Relaxed structures: P212121 Ag2SiO3(001) on C2/c SrGa4O7(001)

2 cells of Ag2SiO3(001) on 1 of SrGa4O7(001), with [110] along [1-10]; the film is strained by +1.2% and −3.8% in the plane and +2.1% along its normal. The learned potential PET-MAD placed the film on the substrate, for up to three pairs of terminations. DFT then relaxed up to 6 Å on each side of the interface, with the rest of the substrate held and the rest of the film rigid, and the same atoms of each slab alone.

The interface (40 Ag, 28 Ga, 109 O, 20 Si and 7 Sr atoms), relaxed in r2SCAN+rVV10:
204
Lattice="8.1554 0 0 2.9508 7.6028 0 0 0 57.6" pbc="T T F"
O 0.523 1.129 6.521
O 6.069 3.232 6.74
O 4.337 5.759 6.824
O 9.598 6.883 7.103
Ga 3.28 7.075 7.27
Sr 5.221 1.294 7.352
Ga 1.445 2.208 7.498
Ga 5.489 4.641 7.603
Ga 8.845 5.499 7.913
O 9.634 3.9 7.979
O 7.049 5.666 8.261
O 2.806 1.517 8.53
O 3.468 7.36 9.239
O 4.863 4.146 9.327
O 6.196 1.445 9.613
Ga 2.104 0.477 9.897
O 9.13 5.996 9.897
Ga 7.239 5.741 10.116
Ga 7.1 0.005 10.186
Sr 2.636 3.819 10.186
Ga 5.755 3.009 10.423
O 6.227 7.035 10.804
O 7.158 4.127 11.036
O 1.694 1.714 11.218
O 4.652 2.656 11.851
O 7.431 0.219 12.044
O 3.005 4.928 12.328
Ga 0.603 1.399 12.639
Sr 3.845 0.538 12.91
Ga 7.419 4.404 12.874
O 8.235 6.038 12.91
Ga 10.054 6.207 12.945
Ga 4.214 3.872 13.181
O 8.211 2.909 13.492
O 5.795 4.682 13.775
O 1.578 0.551 13.969
O 3.522 2.94 14.597
O 10.411 6.412 14.791
O 5.044 0.582 15.074
Ga 3.836 7.222 15.385
Ga 6.152 4.886 15.621
Sr 1.255 2.953 15.656
O 7.971 5.056 15.656
Ga 8.787 6.69 15.691
Ga 4.497 2.092 15.927
O 5.045 6.165 16.238
O 5.824 3.272 16.521
O 0.447 0.835 16.715
O 3.377 1.783 17.343
O 9.107 6.949 17.537
O 1.73 4.056 17.82
Ga 7.483 0.527 18.131
Ga 6.144 3.531 18.367
O 6.96 5.165 18.402
Ga 8.779 5.335 18.438
Sr 5.521 7.268 18.402
Ga 2.939 2.999 18.673
O 6.936 2.036 18.984
O 4.52 3.809 19.267
O 3.254 7.281 19.461
O 2.229 2.054 20.067
O 9.144 5.507 20.288
O 6.709 7.275 20.591
Ga 2.55 6.375 20.879
Ga 4.865 4.059 21.09
O 6.682 4.177 21.133
Sr 8.111 2.105 21.189
Ga 7.524 5.79 21.2
Ga 3.217 1.208 21.378
O 3.804 5.366 21.741
O 4.525 2.42 21.924
O 7.19 0.027 22.098
O 2.065 0.93 22.788
O 7.86 5.982 23.038
Ga 9.181 7.193 23.598
O 8.443 3.004 23.695
Ga 4.821 2.659 23.757
O 5.711 4.228 23.928
Sr 4.381 6.337 23.953
Ga 7.502 4.517 24.128
Ga 1.831 2.12 24.168
O 5.436 1.067 24.37
O 3.248 3.158 24.562
O 10.285 6.312 24.739
Ag 7.301 1.779 25.449
O 1.516 0.969 25.625
O 7.541 5.13 25.847
Ag 2.647 4.319 26.323
Ag 9.865 7.026 26.669
Ag 4.908 2.478 26.791
Si 2.022 0.63 27.144
O 4.578 6.641 27.348
O 3.567 0.853 27.43
Si 7.737 4.658 27.356
O 7.354 3.038 27.483
O 9.238 4.922 27.868
O 1.166 1.51 28.258
O 4.373 4.152 28.265
O 6.839 0.564 28.439
O 6.71 5.426 28.374
Si 5.071 5.573 28.505
Si 7.756 1.864 28.596
Ag 4.636 0.118 29.167
Ag 2.177 3.843 29.323
O 4.754 6.193 29.984
O 7.538 2.508 30.066
Ag 5.229 2.754 30.19
Ag 10.694 6.571 30.172
Ag 2.42 0.642 30.765
Ag 8.048 4.555 30.808
O 8.548 6.729 30.923
O 3.059 2.821 30.979
Ag 8.024 1.271 31.808
Ag 5.422 5.072 31.808
Si 2.554 3.406 32.411
Si 8.107 7.208 32.411
O 5.502 1.209 32.561
O 2.9 5.011 32.561
O 9.151 3.163 32.679
O 6.548 6.965 32.679
O 5.905 3.695 33.375
O 3.302 7.496 33.375
O 3.465 2.607 33.533
O 9.018 6.408 33.533
Si 5.09 2.357 33.673
Si 2.488 6.159 33.673
Ag 2.501 0.297 34.271
Ag 8.054 4.099 34.271
O 5.407 1.772 35.16
O 2.805 5.574 35.16
Ag 7.633 1.469 35.295
Ag 5.03 5.27 35.295
Ag 2.14 3.523 35.875
Ag 7.693 7.324 35.875
O 1.611 1.325 36.005
O 7.164 5.126 36.005
Ag 4.759 2.97 36.892
Ag 10.312 6.772 36.892
Si 2.07 0.836 37.488
Si 7.623 4.638 37.488
O 7.274 3.035 37.64
O 4.672 6.836 37.64
O 3.629 1.076 37.758
O 9.182 4.878 37.758
O 6.874 0.55 38.457
O 4.272 4.352 38.457
O 1.159 1.635 38.611
O 6.712 5.436 38.611
Si 7.689 1.889 38.753
Si 5.087 5.69 38.753
Ag 4.726 0.145 39.35
Ag 2.124 3.946 39.35
O 7.376 2.475 40.24
O 4.774 6.276 40.24
Ag 5.149 2.775 40.364
Ag 10.702 6.576 40.364
Ag 2.488 0.724 40.955
Ag 8.041 4.525 40.955
O 3.015 2.921 41.084
O 8.568 6.723 41.084
Ag 8.024 1.271 41.965
Ag 5.422 5.072 41.965
Si 2.554 3.406 42.568
Si 8.107 7.208 42.568
O 5.502 1.209 42.718
O 2.9 5.011 42.718
O 9.151 3.163 42.836
O 6.548 6.965 42.836
O 5.905 3.695 43.533
O 3.302 7.496 43.533
O 3.465 2.607 43.69
O 9.018 6.408 43.69
Si 5.09 2.357 43.831
Si 2.488 6.159 43.831
Ag 2.501 0.297 44.429
Ag 8.054 4.099 44.429
O 5.407 1.758 45.303
O 2.805 5.559 45.303
Ag 7.565 1.481 45.566
Ag 4.962 5.283 45.566
Ag 2.193 3.379 45.923
Ag 7.746 7.18 45.923
O 1.464 1.133 46.207
O 7.017 4.934 46.207
Ag 4.893 2.98 47.167
Ag 10.446 6.782 47.167
O 3.671 1.007 47.598
O 9.224 4.808 47.598
Si 2.099 0.803 47.677
Si 7.652 4.605 47.677
O 7.327 3.058 48.149
O 4.725 6.86 48.149
Ag 5.37 0.444 48.652
Ag 2.768 4.245 48.652
O 1.454 1.851 48.763
O 7.007 5.653 48.763
O 7.405 0.499 49.02
O 4.803 4.301 49.02
Si 8.014 1.989 49.217
Si 5.412 5.79 49.217
O 7.962 2.446 50.753
O 5.359 6.247 50.753
Ag 1.045 0.336 51.064
Ag 6.598 4.137 51.064

The strained slab of P212121 Ag2SiO3(001) alone (40 Ag, 60 O and 20 Si atoms), relaxed in r2SCAN+rVV10:
120
Lattice="8.1554 0 0 2.9508 7.6028 0 0 0 40.32" pbc="T T F"
Ag 8.456 2.622 7.198
Ag 5.907 6.434 7.222
O 1.404 0.756 7.544
O 6.997 4.544 7.544
Si 1.835 0.534 9.07
Si 7.408 4.332 9.079
O 3.449 0.567 9.249
O 9.016 4.367 9.282
O 6.959 2.797 9.53
O 4.353 6.593 9.517
Ag 4.227 2.436 9.645
Ag 9.792 6.242 9.653
O 6.654 5.361 10.14
O 1.099 1.55 10.155
Si 7.694 1.814 10.618
Si 5.092 5.615 10.607
O 6.923 0.426 10.688
O 4.331 4.221 10.678
Ag 4.644 0.018 11.118
Ag 2.048 3.818 11.134
O 7.612 2.53 12.083
O 5.011 6.328 12.073
Ag 5.259 2.661 12.374
Ag 2.658 6.463 12.378
Ag 2.482 0.769 12.73
Ag 8.034 4.574 12.734
O 3.004 2.885 12.987
O 8.554 6.689 12.985
Ag 8.017 1.27 13.852
Ag 5.415 5.071 13.852
Si 2.547 3.406 14.455
Si 8.1 7.207 14.455
O 5.495 1.208 14.605
O 2.893 5.01 14.605
O 9.143 3.163 14.723
O 6.541 6.964 14.723
O 5.898 3.694 15.42
O 3.295 7.495 15.42
O 3.458 2.606 15.577
O 9.011 6.407 15.577
Si 5.083 2.356 15.718
Si 2.481 6.158 15.718
Ag 2.494 0.297 16.316
Ag 8.047 4.098 16.316
O 5.4 1.771 17.204
O 2.797 5.573 17.204
Ag 7.625 1.468 17.34
Ag 5.023 5.269 17.34
Ag 2.133 3.522 17.92
Ag 7.686 7.323 17.92
O 1.603 1.324 18.05
O 7.157 5.125 18.05
Ag 4.752 2.97 18.937
Ag 10.305 6.771 18.937
Si 2.063 0.836 19.533
Si 7.616 4.637 19.533
O 7.267 3.034 19.685
O 4.665 6.835 19.685
O 3.622 1.075 19.803
O 9.175 4.877 19.803
O 6.867 0.55 20.501
O 4.265 4.351 20.501
O 1.151 1.634 20.655
O 6.705 5.436 20.655
Si 7.682 1.888 20.798
Si 5.08 5.689 20.798
Ag 4.719 0.144 21.394
Ag 2.117 3.945 21.394
O 7.369 2.474 22.285
O 4.767 6.275 22.285
Ag 5.142 2.774 22.409
Ag 10.695 6.576 22.409
Ag 2.481 0.723 23
Ag 8.034 4.524 23
O 3.008 2.92 23.129
O 8.561 6.722 23.129
Ag 8.017 1.27 24.01
Ag 5.415 5.071 24.01
Si 2.547 3.406 24.613
Si 8.1 7.207 24.613
O 5.495 1.208 24.763
O 2.893 5.01 24.763
O 9.143 3.163 24.881
O 6.541 6.964 24.881
O 5.898 3.694 25.578
O 3.295 7.495 25.578
O 3.458 2.606 25.735
O 9.011 6.407 25.735
Si 5.083 2.356 25.875
Si 2.481 6.158 25.875
Ag 2.494 0.297 26.474
Ag 8.047 4.098 26.474
O 5.4 1.757 27.348
O 2.798 5.558 27.348
Ag 7.557 1.48 27.611
Ag 4.955 5.282 27.611
Ag 2.186 3.378 27.968
Ag 7.739 7.179 27.968
O 1.457 1.132 28.252
O 7.01 4.934 28.252
Ag 4.886 2.98 29.212
Ag 10.439 6.781 29.212
O 3.664 1.006 29.643
O 9.217 4.807 29.643
Si 2.091 0.802 29.721
Si 7.645 4.604 29.721
O 7.32 3.058 30.194
O 4.718 6.859 30.194
Ag 5.363 0.443 30.697
Ag 2.761 4.244 30.697
O 1.447 1.851 30.808
O 7 5.652 30.808
O 7.398 0.498 31.064
O 4.796 4.3 31.064
Si 8.007 1.988 31.262
Si 5.405 5.79 31.262
O 7.955 2.445 32.797
O 5.352 6.247 32.797
Ag 1.038 0.335 33.108
Ag 6.591 4.137 33.108
